Relaxed structures: Im-3m Ta(100) on R-3m AgScO2(01-12)

2 cells of Ta(100) on 1 of AgScO2(01-12), with [001] along [2-1-10]; the film is strained by −1.9% and −2.9% in the plane and +3.5% along its normal. The learned potential PET-MAD placed the film on the substrate, for up to three pairs of terminations. DFT then relaxed up to 6 Å on each side of the interface, with the rest of the substrate held and the rest of the film rigid, and the same atoms of each slab alone.

The strained slab of Im-3m Ta(100) alone (Ta14), relaxed in r2SCAN+rVV10:
14
Lattice="3.1994 0 0 0 6.4604 0 0 0 23.04" pbc="T T F"
Ta 0.012 2.355 6.563
Ta 0.011 5.585 6.563
Ta 1.612 0.739 8.107
Ta 1.612 3.969 8.107
Ta 0.013 2.353 9.786
Ta 0.013 5.583 9.785
Ta 1.614 0.738 11.518
Ta 1.614 3.968 11.518
Ta 0.012 2.352 13.242
Ta 0.012 5.582 13.242
Ta 1.61 0.736 14.946
Ta 1.61 3.966 14.946
Ta 0.009 2.353 16.465
Ta 0.009 5.584 16.465
